Relaxed structures: P3121 AlAsO4(0001) on P-3m1 La2O3(0001)

4 cells of AlAsO4(0001) on 7 of La2O3(0001), with [2-1-10] along [5-4-10]; the film is strained by +4.7% and +4.7% in the plane and −2.7% along its normal. The learned potential PET-MAD placed the film on the substrate, for up to three pairs of terminations. DFT then relaxed up to 6 Å on each side of the interface, with the rest of the substrate held and the rest of the film rigid, and the same atoms of each slab alone.

The interface (20 Al, 20 As, 42 La and 143 O atoms), relaxed in r2SCAN+rVV10:
225
Lattice="-1.9621 10.1951 0 -7.8482 -6.7967 0 0 0 50.4" pbc="T T F"
O -7.849 -4.535 7.657
O -5.888 -1.136 7.657
O -1.963 -1.136 7.657
O -7.849 2.262 7.657
O -3.925 2.262 7.657
O -5.887 5.66 7.657
O -1.963 5.66 7.657
La -7.851 -2.271 8.285
La -3.927 -2.271 8.285
La -5.889 1.127 8.285
La -1.965 1.127 8.285
La -7.851 4.525 8.285
La -3.927 4.525 8.285
La -1.965 7.924 8.285
O -7.846 -6.79 9.82
O -5.883 -3.392 9.82
O -7.846 0.007 9.82
O -3.921 0.007 9.82
O -5.883 3.405 9.82
O -1.959 3.405 9.82
O -3.921 6.803 9.82
La -7.851 -4.533 11.314
La -5.889 -1.135 11.314
La -1.965 -1.135 11.314
La -7.851 2.263 11.314
La -3.927 2.263 11.314
La -5.889 5.662 11.314
La -1.965 5.662 11.314
O -7.846 -2.265 11.987
O -3.922 -2.265 11.987
O -5.884 1.134 11.987
O -1.96 1.134 11.987
O -7.846 4.532 11.987
O -3.922 4.532 11.987
O -1.96 7.93 11.987
O -7.848 -4.531 13.753
O -5.886 -1.133 13.753
O -1.962 -1.133 13.753
O -7.848 2.266 13.753
O -3.924 2.266 13.753
O -5.886 5.664 13.753
O -1.962 5.664 13.753
La -7.848 -2.266 14.411
La -3.924 -2.266 14.411
La -5.886 1.133 14.411
La -1.962 1.133 14.411
La -7.848 4.531 14.411
La -3.924 4.531 14.411
La -1.962 7.929 14.411
O -5.886 -3.398 15.902
O -7.848 0 15.902
O -3.924 0 15.902
O 0 0 15.902
O -5.886 3.398 15.902
O -1.962 3.398 15.902
O -3.924 6.797 15.902
La -7.848 -4.531 17.392
La -5.886 -1.133 17.392
La -1.962 -1.133 17.392
La -7.848 2.266 17.392
La -3.924 2.266 17.392
La -5.886 5.664 17.392
La -1.962 5.664 17.392
O -7.848 -2.266 18.05
O -3.924 -2.266 18.05
O -5.886 1.133 18.05
O -1.962 1.133 18.05
O -7.848 4.531 18.05
O -3.924 4.531 18.05
O -1.962 7.929 18.05
O -3.883 2.214 19.802
O -7.887 2.272 19.805
O -5.819 5.73 19.823
O -7.931 -4.447 19.86
O -5.851 -1.202 19.918
O -2.015 -1.149 19.993
O -1.929 5.688 19.979
La -7.848 4.572 20.446
La -5.901 1.16 20.481
La -3.926 4.448 20.51
La -1.939 7.983 20.532
La -3.96 -2.31 20.606
La -7.83 -2.233 20.59
La -1.954 1.143 20.564
O -7.572 -6.473 21.938
O -5.768 -3.767 22.031
O -7.58 0.242 22.015
O -6.018 3.456 22.092
O -4.365 0.397 22.197
O -2.214 3.285 22.156
O -4.015 5.818 22.406
O -2.301 7.911 22.947
O -7.777 -2.169 23.242
La -8.032 2.264 23.28
La -7.892 -4.535 23.431
O -3.859 -2.201 23.487
La -6.002 5.627 23.457
La -1.955 5.681 23.527
La -5.859 -0.906 23.57
La -3.851 2.193 23.603
O -1.979 0.954 23.912
La -1.916 -1.255 24.291
O -6.136 1.457 24.454
O -8.046 4.289 24.568
O -3.483 4.602 25.07
O -9.349 1.214 25.469
O -8.329 -3.72 25.648
O -4.727 -0.132 25.877
O -5.887 4.931 25.966
Al -5.906 1.328 26.188
Al -7.465 4.154 26.199
O -4.42 2.491 26.317
As -4.41 4.187 26.409
O -2.713 -1.907 26.491
O -7.195 0.114 26.73
As -8.809 0.605 26.945
As -8.094 -4.446 27.112
As -4.085 -1.187 27.074
O -6.888 2.695 27.07
O -6.614 -5.252 27.238
O -1.938 6.094 27.346
O -5.281 -2.322 27.415
O -1.44 1.198 27.412
O -4.134 4.737 27.958
O -7.926 -3.3 28.341
O -8.936 1.598 28.321
O -3.808 -0.162 28.392
Al -3.034 5.902 28.711
Al -6.355 -2.629 28.782
Al -2.393 0.791 28.83
Al -7.448 2.428 28.768
O -3.738 7.354 29.428
O -6.776 -1.119 29.518
O -2.843 2.343 29.49
O -7.693 3.935 29.548
O -6.36 1.513 29.807
O -5.396 -3.572 29.909
O -1.439 -0.144 29.96
O -2.363 5.032 30.06
As -6.284 0.034 30.609
As -2.351 3.464 30.63
As -7.264 5.123 30.628
As -3.341 8.505 30.598
O -4.706 -0.206 31.14
O -0.782 3.193 31.14
O -5.687 4.892 31.14
O -1.763 8.29 31.14
O -6.368 -5.182 31.909
O -2.444 -1.784 31.909
O -7.349 -0.084 31.909
O -3.425 3.314 31.909
Al -7.874 -4.476 32.46
Al -3.949 -1.077 32.46
Al -8.855 0.622 32.46
Al -4.93 4.02 32.46
O -5.035 -2.343 33.014
O -1.11 1.056 33.014
O -6.015 2.755 33.014
O -2.091 6.153 33.014
O -7.524 -3.317 33.738
O -3.6 0.082 33.738
O -8.505 1.781 33.738
O -4.581 5.179 33.738
As -6.158 -2.485 34.268
As -2.233 0.913 34.268
As -7.139 2.612 34.268
As -3.215 6.01 34.268
O -6.637 -0.954 34.775
O -2.713 2.444 34.775
O -7.618 4.143 34.775
O -3.694 7.542 34.775
O -5.423 -3.304 35.546
O -1.499 0.094 35.546
O -6.404 1.793 35.546
O -2.48 5.191 35.546
Al -6.259 0.136 36.096
Al -2.335 3.534 36.096
Al -7.24 5.233 36.096
Al -3.316 8.632 36.096
O -4.622 -0.174 36.648
O -0.697 3.224 36.648
O -5.603 4.923 36.648
O -1.678 8.322 36.648
O -6.455 -5.238 37.376
O -2.531 -1.84 37.376
O -7.436 -0.14 37.376
O -3.512 3.258 37.376
As -7.859 -4.471 37.903
As -3.935 -1.072 37.903
As -8.84 0.627 37.903
As -4.916 4.025 37.903
O -1.077 1.131 38.365
O -5.991 2.821 38.362
O -4.96 -2.256 38.498
O -2.032 6.251 38.485
O -3.655 -0.011 39.146
O -8.571 1.692 39.149
O -7.454 -3.44 39.203
O -4.517 5.064 39.199
Al -7.245 2.684 39.549
Al -2.32 0.974 39.562
Al -6.034 -2.544 39.891
Al -3.096 5.959 39.888
O -2.999 2.472 40.088
O -7.872 4.205 40.073
O -6.308 -0.972 40.655
O -3.36 7.518 40.677
O -1.535 0.099 40.865
O -6.442 1.84 40.858
O -2.351 4.892 41.118
O -5.372 -3.623 41.161
As -2.584 3.28 41.516
As -7.513 4.964 41.55
As -1.897 -1.502 41.772
As -6.796 0.222 41.79
O -1.261 2.507 42.232
Al -5.504 2.553 42.249
O -6.168 4.244 42.24
O -3.418 -1.613 42.282
Al -0.626 0.818 42.277
O -8.309 0.112 42.352
O -6.828 -5.527 42.598
O -3.868 3.056 42.571
O -5.582 0.86 42.874
O -2.723 9.339 42.897

The strained slab of P3121 AlAsO4(0001) alone (20 Al, 20 As and 80 O atoms), relaxed in r2SCAN+rVV10:
120
Lattice="-1.9621 10.1951 0 -7.8482 -6.7967 0 0 0 30.72" pbc="T T F"
O -4.4 -1.795 6.675
O -5.382 3.288 6.676
O -7.137 -3.442 7.16
O -8.144 1.676 7.155
Al -5.47 -3.101 7.389
Al -6.472 1.996 7.387
O -5.684 0.464 7.459
O -6.621 5.574 7.454
O -2.022 3.971 7.654
O -3.024 9.081 7.696
As -4.569 -0.671 7.934
As -5.537 4.414 7.936
As -0.673 3.269 8.2
As -1.666 8.371 8.211
O -0.906 1.64 8.656
O -1.899 6.737 8.65
O -5.366 -1.961 8.863
O -3.45 0.074 8.875
O -6.357 3.135 8.859
O -4.409 5.13 8.89
O -7.906 -2.862 9.658
Al -2.156 1.023 9.695
O -8.882 2.221 9.67
Al -3.138 6.119 9.701
Al -6.529 -2.057 10.234
Al -7.51 3.039 10.238
O -6.81 -0.359 10.495
O -7.792 4.738 10.496
O -2.922 2.384 10.607
O -3.906 7.478 10.61
O -1.631 0.007 11.01
O -2.604 5.109 11.017
O -5.56 -2.922 11.429
O -6.538 2.176 11.432
As -2.543 3.597 11.712
As -3.525 8.694 11.712
As -5.445 -4.544 11.848
As -6.426 0.553 11.848
O -4.883 0.061 12.28
O -0.959 3.46 12.28
O -5.864 5.159 12.28
O -1.94 8.557 12.28
O -6.545 -4.915 13.05
O -2.621 -1.517 13.05
O -7.526 0.183 13.05
O -3.602 3.581 13.05
Al -8.051 -4.209 13.601
Al -4.127 -0.81 13.601
Al -9.032 0.889 13.601
Al -5.107 4.287 13.601
O -5.211 -2.076 14.155
O -1.287 1.323 14.155
O -6.192 3.022 14.155
O -2.268 6.42 14.155
O -7.701 -3.05 14.879
O -3.777 0.348 14.879
O -8.682 2.048 14.879
O -4.758 5.446 14.879
As -6.335 -2.218 15.409
As -2.41 1.18 15.409
As -7.316 2.879 15.409
As -3.392 6.277 15.409
O -6.814 -0.687 15.915
O -2.89 2.711 15.915
O -7.795 4.41 15.915
O -3.871 7.809 15.915
O -5.6 -3.037 16.687
O -1.676 0.361 16.687
O -6.581 2.06 16.687
O -2.657 5.458 16.687
Al -5.455 -4.695 17.236
Al -1.531 -1.296 17.236
Al -6.436 0.403 17.236
Al -2.512 3.801 17.236
O -4.798 0.093 17.788
O -0.874 3.491 17.788
O -5.78 5.19 17.788
O -1.855 8.589 17.788
O -6.632 -4.971 18.517
O -2.708 -1.573 18.517
O -7.613 0.127 18.517
O -3.689 3.525 18.517
As -8.036 -4.204 19.044
As -4.112 -0.805 19.044
As -9.017 0.894 19.044
As -5.093 4.292 19.044
O -1.254 1.398 19.506
O -6.168 3.088 19.503
O -5.137 -1.989 19.639
O -2.209 6.518 19.626
O -7.631 -3.173 20.343
O -3.833 0.256 20.287
O -8.748 1.959 20.29
O -4.694 5.331 20.34
Al -2.497 1.241 20.703
Al -7.422 2.951 20.689
Al -6.211 -2.277 21.032
Al -3.273 6.226 21.029
O -3.176 2.739 21.229
O -8.049 4.472 21.214
O -6.485 -0.705 21.796
O -3.537 7.785 21.818
O -1.712 0.366 22.006
O -6.619 2.107 21.999
O -5.549 -3.357 22.302
O -2.528 5.159 22.259
As -2.761 3.547 22.657
As -7.69 5.231 22.691
As -2.074 -1.235 22.912
As -6.973 0.489 22.931
O -3.595 -1.346 23.423
Al -0.803 1.085 23.418
Al -5.681 2.82 23.39
O -1.438 2.774 23.373
O -6.346 4.511 23.381
O -8.486 0.379 23.493
O -7.005 -5.26 23.739
O -4.045 3.323 23.711
O -0.938 -0.589 24.038
O -5.759 1.127 24.015
